Relaxed surfaces of VSI (Pnma)

Miller indices refer to the conventional cell with roughly a = 17.1 Å, b = 3.7 Å, c = 4.8 Å. A slab's termination, or an adsorbate's site, needn't be the most stable one. Unless it was free, the lattice is the bulk crystal's, which may come from another functional.

A (100) slab (4 I, 4 S and 4 V atoms, net moment 8 μB), relaxed in r2SCAN+rVV10:
12
Lattice="3.7104 0 0 0 4.829 0 0 0 28.9066" pbc="T T F"
I 0.928 3.604 7.26
V 2.783 3.353 9.269
S 2.783 1.097 9.505
S 0.928 3.733 10.81
V 0.928 1.478 11.041
I 2.783 1.222 13.047
I 0.928 3.637 15.86
V 2.783 3.892 17.866
S 2.783 1.318 18.097
S 0.928 3.512 19.402
V 0.928 0.938 19.638
I 2.783 1.19 21.647

A (301) slab (16 I, 16 S and 16 V atoms, net moment 32 μB), relaxed in r2SCAN+rVV10:
48
Lattice="3.7104 0 0 0 22.4432 0 0 0 31.1768" pbc="T T F"
I 0.928 19.826 7.225
S 2.783 7.382 8.603
V 2.783 18.816 8.983
I 0.928 10.75 9.053
S 0.928 17.434 9.642
V 0.928 6.574 9.901
V 2.783 9.055 10.154
I 2.783 4.723 10.73
S 2.783 20.215 10.713
I 0.928 1.002 10.97
S 0.928 8.143 11.47
V 0.928 18.8 11.465
S 2.783 10.556 12.302
V 2.783 22.119 12.5
I 0.928 13.86 12.754
I 2.783 17.502 12.997
S 0.928 20.714 13.238
V 0.928 9.634 13.589
V 2.783 12.182 13.879
S 2.783 0.997 14.338
I 0.928 4.212 14.56
I 2.783 7.925 14.659
V 0.928 22.041 15.079
S 0.928 11.254 15.172
S 2.783 13.682 16.005
V 2.783 2.896 16.098
I 0.928 17.012 16.518
I 2.783 20.725 16.617
S 0.928 1.496 16.839
V 0.928 12.755 17.297
V 2.783 15.303 17.588
S 2.783 4.223 17.939
I 0.928 7.434 18.18
I 2.783 11.077 18.423
V 0.928 2.818 18.677
S 0.928 14.381 18.875
V 2.783 6.137 19.712
S 2.783 16.793 19.707
I 2.783 1.492 20.207
I 0.928 20.213 20.447
S 0.928 4.722 20.464
V 0.928 15.882 21.023
V 2.783 18.362 21.276
S 2.783 7.503 21.535
I 2.783 14.187 22.124
V 0.928 6.121 22.194
S 0.928 17.555 22.574
I 2.783 5.11 23.951
